Relaxed point defects in Na3ZnBe2P3 (Cmcm)

Each is one defect in a periodic cell, named by the atoms that it adds and removes. Nearby atoms may have rearranged, and its site needn't be the most stable one. Unless it was free, the lattice is the bulk crystal's, which may come from another functional.

Zn in place of one P atom (Be12Na18P17Zn7, charge -3), relaxed in r2SCAN:
54
Lattice="0 6.5537 -8.7244 5.6761 -3.2769 -8.7244 -5.6761 -3.2769 -8.7244" pbc="T T T"
Na 0.008 0.106 -21.97
P -0.017 -2.076 -19.758
Zn 0.001 2.17 -19.762
Be -1.897 -1.093 -19.66
Be 1.875 -1.096 -19.648
P -2.016 1.014 -19.594
P 2.004 0.999 -19.574
Be -3.784 2.178 -19.648
Be 3.756 2.177 -19.645
Zn -0.007 -4.394 -19.543
Na 0.018 -6.527 -17.402
Na -1.851 -3.301 -17.367
Na 1.868 -3.309 -17.367
Na -3.743 0.02 -17.397
Na 0.011 -0.044 -17.424
Na 3.745 0.016 -17.399
Zn 0.012 -4.515 -15.43
Zn 0.014 -2.211 -15.369
P 0.012 2.088 -15.252
P -3.628 2.257 -15.261
P 3.63 2.259 -15.265
P -2.004 -0.973 -15.204
P 2.025 -0.98 -15.218
Be -1.902 1.091 -15.226
Be 1.922 1.088 -15.236
Na 1.832 -3.295 -13.251
Na -1.813 -3.32 -13.245
Na -0.001 -0.078 -13.143
Na -3.775 0.008 -13.099
Na 3.778 0.011 -13.102
Na -1.956 3.318 -13.128
Na 1.95 3.318 -13.13
P -3.667 -2.28 -10.98
P 3.64 -2.273 -10.998
Be -1.906 -1.104 -10.911
Be 1.875 -1.103 -10.92
P -2.018 1.013 -10.889
P 2.004 1.009 -10.894
Zn -0.007 2.158 -10.909
P -0.015 4.466 -10.894
P -0.023 -2.073 -10.833
Na -1.913 -3.265 -8.711
Na 1.909 -3.271 -8.714
Na 0.001 -0.025 -8.669
Be -3.722 -2.179 -6.61
Be 3.743 -2.192 -6.62
P 0.02 2.098 -6.571
Zn 0.002 -2.149 -6.502
P -1.972 -1.014 -6.536
P 1.985 -1.024 -6.532
Be -1.881 1.106 -6.536
Be 1.923 1.101 -6.531
Zn 0.002 4.425 -6.529
Na 0.006 0.007 -4.382

Zn in place of one P atom (Be12Na18P17Zn7, charge +2, atomic moments summing to 0.5 μB), relaxed in r2SCAN:
54
Lattice="0 6.5537 -8.7244 5.6761 -3.2769 -8.7244 -5.6761 -3.2769 -8.7244" pbc="T T T"
Na 0.024 -0.006 -21.739
Zn -0.003 -4.394 -19.636
P -0.012 -2.087 -19.578
Be -1.913 -1.099 -19.639
Be 1.884 -1.096 -19.567
P -2.013 1.019 -19.614
P 1.998 1.011 -19.551
Be -3.795 2.181 -19.62
Zn -0.012 2.163 -19.61
Be 3.772 2.182 -19.623
Na -0.123 0.034 -17.497
P 0.034 -4.49 -15.268
Zn -0.209 -2.237 -15.276
Zn 2.028 -1.142 -15.26
P -2.04 -0.975 -15.276
Be -1.937 1.116 -15.266
Be 1.83 1.431 -15.268
P -0.065 2.115 -15.27
P 3.712 2.228 -15.271
P -3.677 2.28 -15.239
Na 1.89 -3.425 -13
Na -1.942 -3.305 -13.011
Na -3.755 0.013 -13.027
Na -0.139 0.037 -13.042
Na 3.883 0.042 -13.023
Na -1.936 3.273 -13.016
Na 1.908 3.328 -13.021
P 3.667 -2.254 -10.973
P -0.016 -2.09 -10.966
Be 1.878 -1.1 -10.998
P 1.996 1.007 -11.002
P -3.677 -2.266 -10.903
Be -1.906 -1.1 -10.91
P -2.008 1.022 -10.865
Zn -0.001 2.165 -10.925
P -0.012 4.468 -10.898
Na -1.926 -3.277 -8.764
Na 1.906 -3.205 -8.818
Na -3.775 -0.141 -8.812
Na 0.054 -0.022 -8.814
Na 3.709 -0.036 -8.825
Na -1.791 3.316 -8.785
Na 1.893 3.268 -8.774
P 2.021 -1.018 -6.562
P 0.075 2.086 -6.553
Be -3.767 -2.187 -6.536
Be 3.769 -2.161 -6.545
Zn 0.019 -2.127 -6.542
P -2.017 -1.025 -6.541
Be -1.626 0.987 -6.547
Be 1.929 1.094 -6.547
Zn 0.048 4.375 -6.533
Na 0.034 0.004 -4.305
Na 0.023 -0.01 -0.043

Zn in place of one P atom (Be12Na18P17Zn7, charge -2, atomic moments summing to 0.5 μB), relaxed in r2SCAN:
54
Lattice="0 6.5537 -8.7244 5.6761 -3.2769 -8.7244 -5.6761 -3.2769 -8.7244" pbc="T T T"
Na 0.024 0.068 -21.894
P -0.021 -2.079 -19.736
Be -1.905 -1.093 -19.666
Zn -0.007 2.165 -19.718
Zn -0.015 -4.392 -19.582
Be 1.873 -1.094 -19.645
P -2.025 1.013 -19.604
P 2.003 1.003 -19.579
Be -3.793 2.183 -19.647
Be 3.759 2.179 -19.637
Na 0.034 -6.502 -17.418
Na -1.874 -3.277 -17.395
Na 1.869 -3.316 -17.386
Na -3.765 0.013 -17.433
Na 0.006 -0.049 -17.441
Na 3.77 0.007 -17.439
Zn 0.07 -4.532 -15.315
Zn -0.045 -2.189 -15.265
P -2.025 -0.991 -15.269
P 2.011 -1.024 -15.285
Be -1.876 1.08 -15.265
Be 1.927 1.087 -15.277
P 0.03 2.075 -15.255
P -3.608 2.244 -15.274
P 3.672 2.291 -15.281
Na -1.864 -3.306 -13.167
Na 1.867 -3.323 -13.187
Na -0.001 -0.064 -13.117
Na -3.769 0.009 -13.1
Na 3.768 -0.002 -13.11
Na -1.93 3.311 -13.116
Na 1.936 3.309 -13.124
P -3.674 -2.272 -10.965
P 3.638 -2.27 -10.983
Be -1.908 -1.102 -10.904
Be 1.868 -1.101 -10.917
P -2.023 1.012 -10.906
P 1.997 1.009 -10.924
Zn -0.011 2.156 -10.922
P -0.016 4.462 -10.903
P -0.024 -2.079 -10.831
Na -1.908 -3.275 -8.721
Na 1.91 -3.273 -8.722
Na 0.001 -0.014 -8.692
Be -3.668 -2.197 -6.57
Be 3.711 -2.115 -6.578
P -1.944 -1.016 -6.552
Be -1.875 1.093 -6.554
P 0.001 2.116 -6.562
Zn 0.012 -2.168 -6.538
P 1.961 -0.993 -6.544
Be 1.89 1.118 -6.542
Zn 0.023 4.432 -6.543
Na -0.006 0.011 -4.385

Zn in place of one Na atom (Be12Na17P18Zn7, charge +1), relaxed in r2SCAN:
54
Lattice="0 6.5537 -8.7244 5.6761 -3.2769 -8.7244 -5.6761 -3.2769 -8.7244" pbc="T T T"
Na 0.026 0.052 -21.811
P 1.986 1.015 -19.655
Be -3.866 2.151 -19.706
Be 3.746 2.191 -19.654
Zn 0.006 -4.376 -19.553
P 0.004 -2.072 -19.641
Be -1.897 -1.095 -19.558
Be 1.897 -1.09 -19.64
Zn 0.007 2.222 -19.551
P -2.025 1.072 -19.48
Zn -2.677 2.754 -17.688
Na 3.754 -0.012 -17.476
Na 0.074 0.006 -17.429
P -3.569 2.303 -15.521
P 0.043 -4.45 -15.276
Zn 0.043 -2.147 -15.262
P -1.968 -1.002 -15.269
P 2.047 -0.995 -15.268
Be -1.792 1.094 -15.347
Be 1.956 1.112 -15.26
P 0.067 2.096 -15.288
P 3.727 2.292 -15.241
Na 1.913 -3.269 -13.091
Na -1.865 -3.23 -13.083
Na -3.728 -0.002 -13.102
Na 0.016 0.001 -13.108
Na 3.809 0.04 -13.083
Na -1.882 3.307 -13.135
Na 1.895 3.273 -13.104
P 3.688 -2.247 -10.906
P 0.024 -2.055 -10.926
Be 1.914 -1.075 -10.926
P -2.009 1.01 -10.936
P 2.017 1.032 -10.904
Zn -0.007 2.153 -10.936
P -0.048 4.458 -10.934
Be -1.856 -1.104 -10.841
P -3.631 -2.301 -10.724
Na 5.533 -3.254 -8.732
Na 1.907 -3.247 -8.709
Na 0.005 -0.008 -8.713
Na 3.761 0.005 -8.686
Na -3.714 0.061 -8.689
Na 1.866 3.121 -8.724
Zn -0.004 -2.166 -6.6
Be -3.716 -2.109 -6.627
Zn 0.04 4.409 -6.638
Be 3.817 -2.152 -6.527
P -1.965 -0.967 -6.52
P 2.024 -1.011 -6.504
Be -1.85 1.131 -6.514
Be 1.939 1.101 -6.525
P 0.058 2.116 -6.521
Na -0.044 -0.011 -4.392

One Na vacancy (Be32Na47P48Zn16, charge -1), relaxed in r2SCAN:
143
Lattice="-11.3521 0 8.7244 -11.3521 0 -8.7244 0 -13.1075 8.7244" pbc="T T T"
Zn -11.351 -2.126 -6.575
P -13.369 -1.033 -6.471
P -9.332 -1.032 -6.473
Na -13.254 -3.254 -4.374
Na -9.451 -3.255 -4.375
Na -11.351 -0.001 -4.361
P -11.354 -8.641 -2.16
Be -13.24 -7.657 -2.171
Be -9.473 -7.658 -2.17
P -13.352 -5.53 -2.182
P -9.355 -5.53 -2.179
Be -15.138 -4.372 -2.177
Zn -11.353 -4.374 -2.179
Be -7.576 -4.371 -2.175
P -15.031 -2.251 -2.169
P -7.674 -2.25 -2.169
P -11.353 -2.062 -2.169
Zn -17.036 -1.095 -2.175
Be -13.251 -1.094 -2.167
Be -9.461 -1.094 -2.167
Zn -5.668 -1.094 -2.173
Na -13.226 -9.906 -0.006
Na -9.477 -9.906 -0.004
Na -15.116 -6.573 0
Na -11.352 -6.569 0.003
Na -7.59 -6.572 -0.005
Na -17.039 -3.277 0.004
Na -13.252 -3.285 -0.009
Na -9.456 -3.28 0.002
Na -5.665 -3.277 0.005
Na -19.037 0.001 -0.008
Na -15.141 0 0.002
Na -11.352 0.001 0
Na -7.563 0 -0.002
Be -13.219 -12.03 2.184
Be -9.476 -12.029 2.183
P -11.35 -11.046 2.242
P -15.016 -10.863 2.17
P -7.685 -10.86 2.169
Be -15.125 -8.742 2.174
Zn -11.352 -8.75 2.199
Be -7.571 -8.74 2.175
P -17.024 -7.769 2.18
P -5.676 -7.77 2.179
P -13.349 -7.584 2.18
P -9.354 -7.584 2.182
Zn -17.029 -5.459 2.182
Be -13.24 -5.465 2.175
Be -9.456 -5.465 2.176
Zn -5.676 -5.46 2.181
P -11.351 -4.494 2.168
P -19.029 -4.305 2.18
P -15.025 -4.308 2.179
P -7.678 -4.307 2.18
P -3.674 -4.306 2.179
Be -18.916 -2.179 2.205
Be -15.13 -2.185 2.172
Zn -11.353 -2.182 2.171
Be -7.566 -2.184 2.173
Be -3.78 -2.181 2.206
P -17.022 -1.214 2.183
P -5.679 -1.214 2.185
P -13.353 -1.027 2.16
P -9.35 -1.028 2.16
Na -15.107 -0.007 4.345
Na -7.599 -0.005 4.346
Na -15.104 -13.101 4.378
Na -7.597 -13.1 4.379
Na -17.023 -9.831 4.36
Na -13.249 -9.838 4.364
Na -9.457 -9.838 4.361
Na -5.681 -9.831 4.36
Na -18.951 -6.552 4.372
Na -11.352 -6.553 4.362
Na 0 -6.553 4.363
Na -15.108 -6.548 4.357
Na -7.598 -6.546 4.37
Na -3.753 -6.545 4.357
Na -17.023 -3.276 4.365
Na -13.249 -3.266 4.363
Na -9.453 -3.266 4.361
Na -5.682 -3.276 4.365
P -17.026 -11.892 6.539
P -5.682 -11.892 6.541
Be -18.924 -10.925 6.518
Be -3.789 -10.926 6.518
P -19.03 -8.8 6.545
P -15.026 -8.799 6.544
P -7.68 -8.797 6.546
P -3.675 -8.801 6.545
Zn -17.028 -7.647 6.543
Be -13.248 -7.64 6.548
Be -9.465 -7.641 6.549
Zn -5.676 -7.647 6.542
P -13.35 -5.521 6.544
P -9.356 -5.522 6.546
P -17.028 -5.336 6.547
P -5.68 -5.337 6.546
Zn -11.353 -4.355 6.525
P -11.354 -2.059 6.482
Be -13.229 -1.077 6.541
Be -9.485 -1.076 6.541
P -13.354 -12.079 6.564
P -9.351 -12.079 6.564
Be -15.138 -10.922 6.551
Zn -11.352 -10.924 6.554
Be -7.574 -10.921 6.552
P -11.354 -8.612 6.557
Be -15.133 -4.366 6.551
Be -7.579 -4.364 6.553
P -15.019 -2.246 6.555
P -7.688 -2.244 6.556
Na -3.661 -13.103 8.73
Na -17.039 -9.829 8.72
Na -13.25 -9.825 8.725
Na -9.449 -9.821 8.734
Na -5.665 -9.83 8.72
Na -15.111 -6.536 8.73
Na -11.352 -6.537 8.722
Na -7.591 -6.534 8.726
Na -13.227 -3.201 8.729
Na -9.479 -3.201 8.731
Zn -17.036 -12.012 10.898
Be -13.244 -12.011 10.892
Be -9.453 -12.013 10.892
Zn -5.668 -12.012 10.899
P -11.351 -11.044 10.894
P -15.03 -10.856 10.894
P -7.673 -10.855 10.894
Be -15.129 -8.735 10.902
Zn -11.352 -8.732 10.904
Be -7.567 -8.734 10.904
P -13.35 -7.575 10.905
P -9.352 -7.576 10.908
Be -13.232 -5.448 10.895
Be -9.464 -5.449 10.897
P -11.351 -4.465 10.885
Na -11.353 -13.106 13.085
Na -9.451 -9.851 13.099
Na -13.254 -9.849 13.1
P -13.372 -12.074 15.196
P -9.335 -12.074 15.195
Zn -11.353 -10.98 15.299
